Relaxed crystal structures

RbLaTiO4 (P4/nmm), relaxed in r2SCAN:
{"group": "P4/nmm", "origin": 2, "cell": {"a": 3.877, "c": 13.815}, "sites": [["Rb", "2c", 0.25, 0.25, 0.5942], ["La", "2c", 0.25, 0.25, 0.8978], ["Ti", "2c", 0.25, 0.25, 0.2481], ["O", "4f", 0.75, 0.25, 0.2199], ["O", "2c", 0.25, 0.25, 0.0673], ["O", "2c", 0.25, 0.25, 0.374]]}

Rb3Nb3O6(BO3)2 (P31m), relaxed in r2SCAN:
{"group": "P31m", "cell": {"a": 8.851, "c": 4.019}, "sites": [["Rb", "3c", 0.596, 0, 0.505], ["Nb", "3c", 0.2451, 0, 0.032], ["B", "2b", "1/3", "2/3", -0.0097], ["O", "3c", 0.8247, 0, -0.0057], ["O", "3c", 0.2596, 0, 0.4867], ["O", "6d", 0.5009, 0.1916, -0.0101]]}

CsRb3Ta4O12 (R3m), relaxed in r2SCAN:
{"group": "R3m", "cell": {"a": 11.529, "c": 7.081}, "sites": [["Cs", "3a", 0, 0, 0], ["Rb", "9b", 0.5001, 0.4999, 0.0012], ["Ta", "3a", 0, 0, 0.5139], ["Ta", "9b", 0.5001, 0.4999, 0.5144], ["O", "9b", 0.9146, 0.0854, 0.3249], ["O", "9b", 0.4158, 0.5842, 0.3196], ["O", "18c", 0.4134, 0.0828, 0.3218]]}

Rb7PaTa6O21 (R3), relaxed in r2SCAN:
{"group": "R3", "cell": {"a": 15.318, "c": 7.105}, "sites": [["Rb", "3a", 0, 0, 0], ["Rb", "9b", 0.2867, 0.8587, 0.0041], ["Rb", "9b", 0.7152, 0.1436, 0.0029], ["Pa", "3a", 0, 0, 0.5026], ["Ta", "9b", 0.2865, 0.858, 0.5204], ["Ta", "9b", 0.7179, 0.1396, 0.5058], ["O", "9b", 0.1021, 0.1255, 0.3163], ["O", "9b", 0.3802, 0.9773, 0.3307], ["O", "9b", 0.6685, 0.8371, 0.3258], ["O", "9b", 0.9538, 0.69, 0.3237], ["O", "9b", 0.2317, 0.5401, 0.3397], ["O", "9b", 0.5248, 0.4086, 0.328], ["O", "9b", 0.8112, 0.2616, 0.33]]}

Rb2TaNbO6 (R3m), relaxed in r2SCAN:
{"group": "R3m", "cell": {"a": 5.748, "c": 14.133}, "sites": [["Rb", "3a", 0, 0, 0.25], ["Rb", "3a", 0, 0, 0.75], ["Ta", "3a", 0, 0, 0.0072], ["Nb", "3a", 0, 0, 0.5076], ["O", "9b", 0.1637, 0.3274, 0.0763], ["O", "9b", 0.8307, 0.6614, 0.9098]]}
